Relaxed structures: Pnma YScO3(110) on Pmc21 AlGaN2(100) [wurtzite (11-20)]

1 cell of YScO3(110) on 2 of AlGaN2(100), with [001] along [010]; the film is strained by +4.5% and +0.3% in the plane and −1.2% along its normal. The learned potential PET-MAD placed the film on the substrate, for up to three pairs of terminations. DFT then relaxed up to 6 Å on each side of the interface, with the rest of the substrate held and the rest of the film rigid, and the same atoms of each slab alone.

The strained slab of Pnma YScO3(110) alone (48 O, 16 Sc and 16 Y atoms), relaxed in r2SCAN+rVV10:
80
Lattice="0 5.4351 0 -10.1755 0 0 0 0 32" pbc="T T F"
Y -7.596 1.31 7.006
O -5.603 2.238 7.075
O -7.388 4.676 7.179
O -9.741 0.66 7.503
Sc -4.169 1.443 8.165
Sc -9.202 4.277 8.183
O -7.997 2.52 8.731
Y -6.073 3.863 8.83
O -0.772 3.476 8.92
O -2.588 0.553 9.155
O -3.952 3.047 9.26
O -5.573 0.611 9.356
Y -0.466 1.379 9.407
O -8.521 5.158 9.82
Sc -2.345 4.175 10.136
Sc -7.452 1.407 10.44
O -6.245 2.994 10.895
Y -4.146 1.529 11.184
O -9.313 2.091 11.209
O -0.866 5.184 11.348
O -2.111 2.513 11.498
O -3.836 4.828 11.688
Y -9.006 4.231 11.78
O -6.879 0.316 12.05
Sc -0.636 1.401 12.571
Sc -5.724 4.12 12.573
O -4.581 2.456 13.14
O -7.604 3.414 13.446
Y -2.491 3.997 13.418
O -9.292 0.364 13.642
O -0.394 3.078 13.78
O -2.103 0.693 13.982
Y -7.193 1.29 14.006
O -5.138 5.178 14.296
Sc -3.973 1.399 14.856
Sc -9.06 4.12 14.857
O -2.804 3.055 15.419
Y -0.756 1.516 15.707
O -5.844 2.105 15.734
O -7.551 5.16 15.934
O -8.832 2.44 16.071
Y -5.454 4.238 16.297
O -0.343 4.823 16.271
O -3.368 0.345 16.575
Sc -7.31 1.401 17.141
Sc -2.222 4.12 17.142
O -1.078 2.456 17.71
O -4.101 3.414 18.016
Y -9.164 3.997 17.988
O -5.79 0.364 18.212
O -7.067 3.078 18.35
O -8.776 0.693 18.552
Y -3.691 1.29 18.576
O -1.635 5.178 18.866
Sc -0.47 1.399 19.426
Sc -5.558 4.12 19.427
O -9.479 3.029 19.945
Y -7.371 1.518 20.232
O -2.363 2.114 20.307
O -4.09 5.236 20.495
O -5.337 2.471 20.649
Y -2.063 4.248 20.816
O -7.066 4.811 20.789
O -10.141 0.277 21.109
Sc -8.931 4.128 21.565
Sc -3.864 1.463 21.861
O -7.852 2.446 22.184
O -0.644 3.325 22.635
Y -5.741 4.106 22.601
O -2.264 0.338 22.753
O -3.623 3.27 22.848
O -5.433 0.765 23.075
Y -0.136 1.152 23.18
O -8.382 5.236 23.274
Sc -7.171 1.57 23.825
Sc -2.038 4.166 23.843
O -6.636 3.392 24.503
O -8.986 1.971 24.814
O -0.598 4.96 24.923
Y -8.774 4.043 25.009

The interface (24 Al, 24 Ga, 48 N, 48 O, 16 Sc and 16 Y atoms), relaxed in r2SCAN+rVV10:
176
Lattice="0 5.4351 0 -10.1755 0 0 0 0 50.4" pbc="T T F"
N -9.56 0.947 6.946
N -4.472 0.947 6.946
N -7.017 4.485 6.946
N -1.93 4.485 6.946
Ga -7.752 0.736 7.126
Ga -2.664 0.736 7.126
Ga -5.208 4.695 7.126
Ga -0.12 4.695 7.126
Al -10.172 1.836 8.454
N -6.972 1.845 8.479
Al -5.084 1.836 8.454
N -1.884 1.845 8.479
N -9.519 3.588 8.48
Al -7.631 3.597 8.453
N -4.431 3.588 8.48
Al -2.543 3.597 8.453
Ga -7.635 0.906 10.079
Ga -2.547 0.906 10.079
N -9.597 0.953 10.056
N -4.509 0.953 10.056
N -7.054 4.481 10.055
Ga -5.092 4.528 10.08
N -1.966 4.481 10.055
Ga -0.004 4.528 10.08
N -6.981 1.85 11.629
Al -5.09 1.818 11.631
N -1.894 1.85 11.629
Al -0.002 1.818 11.631
N -9.526 3.585 11.63
Al -7.634 3.617 11.63
N -4.438 3.585 11.63
Al -2.546 3.617 11.63
N -9.595 0.944 13.198
Ga -7.634 0.915 13.198
N -4.507 0.944 13.198
Ga -2.546 0.915 13.198
N -7.051 4.491 13.198
Ga -5.09 4.52 13.198
N -1.963 4.491 13.198
Ga -0.002 4.52 13.198
Al -5.088 1.816 14.769
Al 0 1.816 14.769
N -6.976 1.854 14.769
N -1.889 1.854 14.769
N -9.52 3.581 14.769
Al -7.632 3.619 14.769
N -4.433 3.581 14.769
Al -2.544 3.619 14.769
N -9.595 0.944 16.34
Ga -7.634 0.915 16.34
N -4.507 0.944 16.34
Ga -2.546 0.915 16.34
N -7.051 4.491 16.34
Ga -5.09 4.52 16.34
N -1.963 4.491 16.34
Ga -0.002 4.52 16.34
Al -5.088 1.816 17.911
Al 0 1.816 17.911
N -6.976 1.854 17.911
N -1.889 1.854 17.911
N -9.52 3.581 17.911
Al -7.632 3.619 17.911
N -4.433 3.581 17.911
Al -2.544 3.619 17.911
Ga -7.643 0.898 19.431
N -9.6 0.92 19.462
Ga -2.539 0.916 19.505
N -4.492 0.961 19.485
N -7.036 4.496 19.455
Ga -5.072 4.537 19.494
N -1.971 4.479 19.517
Ga -0.015 4.502 19.492
N -6.965 1.839 20.952
Al -0.026 1.787 21.024
Al -5.069 1.859 21.048
Al -7.624 3.592 20.984
N -1.905 1.835 21.097
N -9.52 3.549 21.056
N -4.44 3.644 21.103
Al -2.545 3.615 21.128
Ga -7.675 0.847 22.44
N -9.623 0.861 22.554
N -7.027 4.472 22.553
Ga -2.526 0.902 22.74
N -4.465 1.064 22.655
Ga -0.032 4.45 22.668
Ga -5.043 4.647 22.699
N -1.968 4.444 22.752
N -6.933 1.765 23.881
Al -7.695 3.397 23.901
Al -0.088 1.738 24.081
Al -5.12 2.148 24.074
N -9.542 3.466 24.198
N -1.925 1.749 24.367
Al -2.513 3.53 24.391
N -4.387 3.866 24.357
O -9.425 1.067 25.527
O -7.231 3.78 25.573
Y -7.231 0.484 25.666
O -5.087 1.563 25.757
O -2.22 4.257 26.116
Sc -3.932 0.02 26.191
Sc -9.03 3.05 26.274
Y -0.732 0.293 27.049
O -5.656 5.034 27.295
O -7.609 1.915 27.483
Y -5.62 2.875 27.512
O -8.861 4.64 27.596
O -3.003 1.113 27.746
O -0.323 2.378 27.668
Sc -2.14 2.939 28.447
Sc -7.274 0.217 28.607
O -1.178 4.668 29.055
O -4.04 3.595 29.157
Y -9.126 3.036 29.354
O -5.722 1.256 29.567
O -7.041 3.962 29.735
Y -3.589 0.305 29.816
O -8.746 0.915 29.951
O -1.606 1.902 30.161
Sc -0.452 0.208 30.756
Sc -5.54 2.924 30.755
O -9.484 3.979 31.324
Y -7.394 0.085 31.602
O -2.332 4.937 31.63
O -4.019 1.887 31.826
O -5.297 4.601 31.964
O -7.006 2.216 32.166
Y -1.921 2.812 32.19
O -10.041 1.266 32.479
Sc -3.788 0.208 33.041
Sc -8.876 2.922 33.039
O -7.707 4.578 33.603
Y -5.659 3.039 33.89
O -0.571 3.628 33.917
O -2.278 1.248 34.118
O -3.559 3.963 34.255
Y -0.182 0.326 34.48
O -5.246 0.911 34.455
O -8.271 1.868 34.759
Sc -7.125 0.208 35.326
Sc -2.037 2.924 35.325
O -5.981 3.979 35.894
Y -3.892 0.085 36.172
O -9.005 4.937 36.2
O -0.517 1.887 36.396
O -1.795 4.601 36.534
O -3.504 2.216 36.736
Y -8.594 2.812 36.76
O -6.538 1.266 37.049
Sc -0.285 0.208 37.611
Sc -5.373 2.922 37.609
O -4.189 4.578 38.203
Y -2.206 3.097 38.442
O -7.258 3.6 38.491
O -8.927 1.227 38.568
O -0.086 3.945 38.828
Y -6.827 0.306 39.04
O -1.777 0.991 39.121
O -4.882 1.847 39.281
Sc -8.735 2.812 39.814
Sc -3.67 0.332 40.002
O -2.416 4.088 40.501
O -5.471 4.977 40.781
Y -0.364 5.295 40.837
O -7.292 1.73 40.886
O -8.494 4.469 41.025
O -0.02 1.986 41.25
Y -5.371 2.853 41.286
O -3.485 1.643 41.694
Sc -1.816 2.776 41.866
Sc -7.142 5.432 42.23
O -0.643 4.074 42.73
Y -8.756 2.836 42.905
O -6.693 3.61 42.932
O -8.324 0.878 43.456

The strained slab of Pnma YScO3(110) alone (48 O, 16 Sc and 16 Y atoms), relaxed in r2SCAN+rVV10:
80
Lattice="0 5.4351 0 -10.1755 0 0 0 0 32" pbc="T T F"
O -7.687 3.603 6.747
Y -7.255 0.129 7.273
O -9.316 0.896 7.258
O -5.203 1.357 7.468
Sc -8.872 2.718 7.964
Sc -4.033 0.056 8.328
O -2.356 4.367 8.495
Y -0.468 0.137 8.895
O -5.817 4.704 8.942
O -7.516 1.747 9.163
O -8.725 4.443 9.303
O -0.371 2.265 9.396
Y -5.478 2.577 9.358
O -3.435 1.373 9.689
Sc -2.172 3.055 10.179
Sc -7.281 0.092 10.367
O -0.962 4.572 10.901
O -4.063 3.714 11.057
Y -9.198 3.027 11.15
O -5.755 1.223 11.366
O -7.091 3.94 11.615
O -8.761 0.882 11.687
Y -3.633 0.383 11.752
O -1.63 1.877 11.97
Sc -0.459 0.216 12.574
Sc -5.546 2.933 12.572
O -9.491 3.987 13.141
Y -7.401 0.093 13.419
O -2.338 4.946 13.447
O -4.026 1.896 13.643
O -5.304 4.61 13.782
O -7.013 2.224 13.983
Y -1.927 2.821 14.007
O -10.047 1.275 14.297
Sc -3.794 0.216 14.858
Sc -8.882 2.931 14.857
O -7.713 4.587 15.421
Y -5.666 3.048 15.707
O -0.578 3.637 15.735
O -2.285 1.256 15.935
O -3.566 3.971 16.072
Y -0.188 0.335 16.298
O -5.253 0.92 16.272
O -8.278 1.877 16.576
Sc -7.132 0.216 17.144
Sc -2.044 2.933 17.142
O -5.988 3.987 17.711
Y -3.899 0.093 17.989
O -9.011 4.946 18.017
O -0.524 1.896 18.213
O -1.801 4.61 18.352
O -3.511 2.224 18.553
Y -8.6 2.821 18.577
O -6.545 1.275 18.867
Sc -0.292 0.216 19.428
Sc -5.38 2.931 19.427
O -4.196 4.587 20.021
Y -2.213 3.106 20.26
O -7.264 3.608 20.309
O -8.933 1.236 20.385
O -0.092 3.953 20.646
Y -6.834 0.315 20.858
O -1.784 0.999 20.939
O -4.888 1.856 21.098
Sc -8.742 2.821 21.631
Sc -3.677 0.341 21.82
O -2.422 4.097 22.318
O -5.478 4.986 22.599
O -7.298 1.739 22.703
Y -0.37 5.303 22.654
O -8.501 4.478 22.842
O -0.027 1.995 23.067
Y -5.378 2.862 23.104
O -3.492 1.652 23.512
Sc -1.823 2.785 23.683
Sc -7.149 0.006 24.048
O -0.65 4.083 24.547
Y -8.763 2.845 24.723
O -6.699 3.619 24.749
O -8.331 0.887 25.273

The interface (24 Al, 24 Ga, 48 N, 48 O, 16 Sc and 16 Y atoms), relaxed in r2SCAN+rVV10:
176
Lattice="0 5.4351 0 -10.1755 0 0 0 0 50.4" pbc="T T F"
N -6.941 1.844 6.908
N -1.853 1.844 6.908
N -9.486 3.591 6.909
N -4.398 3.591 6.909
Al -5.182 1.993 7.12
Al -0.094 1.993 7.12
Al -7.726 3.441 7.124
Al -2.639 3.441 7.124
Ga -7.622 0.9 8.425
Ga -2.534 0.9 8.425
Ga -10.166 4.534 8.426
Ga -5.078 4.534 8.426
N -9.578 0.937 8.477
N -4.49 0.937 8.477
N -7.035 4.497 8.478
N -1.947 4.497 8.478
N -6.981 1.841 10.043
N -1.893 1.841 10.043
N -9.526 3.593 10.043
N -4.438 3.593 10.043
Al -10.173 1.819 10.067
Al -5.085 1.819 10.067
Al -7.63 3.615 10.068
Al -2.542 3.615 10.068
N -9.587 0.94 11.62
Ga -7.629 0.913 11.617
N -4.5 0.94 11.62
Ga -2.541 0.913 11.617
Ga -10.172 4.521 11.617
N -7.043 4.494 11.621
Ga -5.084 4.521 11.617
N -1.956 4.494 11.621
Al -5.088 1.816 13.185
Al 0 1.816 13.185
N -6.976 1.854 13.185
N -1.889 1.854 13.185
N -9.52 3.581 13.185
Al -7.632 3.619 13.185
N -4.433 3.581 13.185
Al -2.544 3.619 13.185
N -9.595 0.944 14.756
Ga -7.634 0.915 14.756
N -4.507 0.944 14.756
Ga -2.546 0.915 14.756
N -7.051 4.491 14.756
Ga -5.09 4.52 14.756
N -1.963 4.491 14.756
Ga -0.002 4.52 14.756
Al -5.088 1.816 16.327
Al 0 1.816 16.327
N -6.976 1.854 16.327
N -1.889 1.854 16.327
N -9.52 3.581 16.327
Al -7.632 3.619 16.327
N -4.433 3.581 16.327
Al -2.544 3.619 16.327
N -9.595 0.944 17.898
Ga -7.634 0.915 17.898
N -4.507 0.944 17.898
Ga -2.546 0.915 17.898
N -7.051 4.491 17.898
Ga -5.09 4.52 17.898
N -1.963 4.491 17.898
Ga -0.002 4.52 17.898
Al -2.557 3.617 19.448
Al -5.081 1.803 19.493
Al -0.002 1.824 19.462
N -6.973 1.851 19.472
N -1.894 1.856 19.454
N -9.512 3.586 19.455
Al -7.623 3.623 19.481
N -4.448 3.58 19.486
Ga -7.641 0.914 21.012
Ga -2.545 0.912 21.014
N -9.595 0.952 21.027
N -1.967 4.5 20.985
Ga -0.004 4.527 21.007
N -4.504 0.923 21.076
N -7.049 4.494 21.075
Ga -5.092 4.497 21.085
Al -2.581 3.632 22.546
Al -10.172 1.847 22.624
N -6.937 1.864 22.61
N -1.888 1.892 22.563
N -9.493 3.584 22.557
Al -5.057 1.753 22.712
N -4.465 3.54 22.675
Al -7.622 3.613 22.667
Ga -7.727 0.788 23.909
Ga -2.586 0.902 24.037
N -1.943 4.579 23.966
Ga -0.046 4.623 23.992
N -9.536 0.953 24.122
N -4.506 0.832 24.276
Ga -5.133 4.427 24.304
N -7.092 4.485 24.304
O -2.129 1.644 25.721
O -10.002 3.895 25.693
O -4.564 3.442 25.841
Y -2.138 3.778 26.032
Sc -8.242 4.447 26.275
Sc -4.214 1.366 26.453
O -5.943 0.624 27.289
O -3.009 5.275 27.372
Y -0.749 1.224 27.483
O -8.904 0.34 27.682
O -7.52 3.271 27.669
O -0.821 3.297 28.013
Y -5.345 4.024 27.962
O -3.579 2.535 28.184
Sc -7.376 1.429 28.654
Sc -2.389 4.139 29.04
O -1.085 0.253 29.412
Y -9.244 4.247 29.551
O -5.923 2.443 29.835
O -4.264 4.823 29.786
O -7.22 5.23 30.015
O -8.955 2.108 30.115
Y -3.906 1.539 30.25
O -1.921 2.946 30.594
Sc -0.666 1.373 31.085
Sc -5.754 4.089 31.084
O -9.698 5.143 31.652
Y -7.609 1.25 31.931
O -2.546 0.667 31.959
O -4.234 3.052 32.155
O -5.511 0.331 32.293
O -7.221 3.38 32.495
Y -2.135 3.977 32.519
O -0.08 2.431 32.808
Sc -4.002 1.373 33.37
Sc -9.09 4.087 33.368
O -7.921 0.308 33.932
Y -5.873 4.204 34.219
O -0.786 4.793 34.246
O -2.493 2.413 34.447
O -3.774 5.128 34.584
Y -0.396 1.491 34.809
O -5.46 2.076 34.784
O -8.486 3.033 35.088
Sc -7.339 1.373 35.655
Sc -2.252 4.089 35.654
O -6.196 5.143 36.222
O -9.219 0.667 36.529
Y -4.106 1.25 36.501
O -0.731 3.052 36.725
O -2.009 0.331 36.863
O -3.718 3.38 37.064
Y -8.808 3.977 37.089
O -6.753 2.431 37.378
Sc -0.5 1.373 37.94
Sc -5.588 4.087 37.938
O -4.42 0.282 38.458
Y -2.313 4.206 38.744
O -7.481 4.801 38.82
O -9.207 2.489 39.008
O -0.279 5.159 39.161
Y -7.18 1.501 39.329
O -2.008 2.063 39.301
O -5.082 2.964 39.621
Sc -3.873 1.381 40.077
Sc -8.981 4.151 40.373
O -2.793 5.134 40.696
O -5.761 0.578 41.148
Y -0.683 1.358 41.113
O -7.382 3.026 41.265
O -8.74 0.523 41.361
O -0.374 3.453 41.587
Y -5.253 3.84 41.692
O -3.324 2.489 41.787
Sc -2.113 4.258 42.338
Sc -7.155 1.419 42.355
O -1.578 0.645 43.015
O -3.928 4.659 43.327
O -5.715 2.213 43.436
Y -3.716 1.296 43.521
